La2Al2Se (R-3m)

The starting structure is a guess, made by putting other elements into another crystal's structure, and relaxing or resizing it with learned potentials.

How was it computed?
r2SCAN: meta-GGA DFT (our DFT code), gave the structure
HSE06: hybrid DFT (our DFT code), relaxed for itself

Computing times, on virtual CPUs of a shared AMD EPYC server
Method | k-points | One run
r2SCAN (our DFT code) | 10×10×10 | 68 s on 1 CPU
mBEEF (VASP) | 10×10×10 | not given
rSCAN (GPAW) | 10×10×10 | not given
HSE06 (our DFT code) | 8×8×8 | 36 s on 6 CPUs
One run is the wall time to compute the 5-atom cell from scratch, at fixed geometry with those k-points, plus any analysis of its bands, orbitals and charges, which differs between methods.

The plasma energy is the unscreened one, from the bands' slopes on the Fermi surface, which was sampled on a fine grid of its own, and not on the k-mesh. It is not the plasmon's energy, which is shifted by transitions between bands. Among metals that have been measured, Drude fits to optical data mostly come within 10% of such values for simple and noble metals. They are up to about 40% lower for transition metals and their compounds, and lower still for strongly correlated ones. The mean over directions is a root mean square. The resistivity is only the part that phonons cause in a perfect, ordered crystal, by the Boltzmann equation with harmonic phonons and no thermal expansion. In tests, half of 74 compounds measured 1.1 to 2 times r2SCAN's value, or 1.2 to 2.1 times PBEsol's, in part from their defects. A quarter measured more, carbides often several times as much, and a few about a third less than was computed. The mean over directions is the inverse of the mean conductivity, and is near a polycrystal's value. HSE06 tends to make a metal's bands too wide and its moments too large, so a GGA is often nearer to measurement.

Where are the atoms?
The crystal is trigonal, R-3m (No. 166, hexagonal axes), with a = 4.388 Å, c = 24.275 Å. Its sites are Al 6c (0, 0, 0.1726); Se 3a (0, 0, 0); La 6c (0, 0, 0.4077).

What does the calculation predict?
Formation energy (eV/atom): r2SCAN gives −1.244, HSE06 gives −1.256
Volume per atom (Å³): r2SCAN gives 26.99, HSE06 gives 26.63
Resistivity from phonons at 300 K (mean over directions), in μΩ cm: r2SCAN gives 62.9
Drude plasma energy (mean over directions), in eV: r2SCAN gives 2.63

It has no band gap in r2SCAN. It has none in HSE06 either. PBEsol in our DFT code disagrees on the resistivity from phonons at 300 K (mean over directions), giving 42.1 μΩ cm.

What is known of its stability?
At 0 K, r2SCAN finds no imaginary vibration in a supercell of 320 atoms.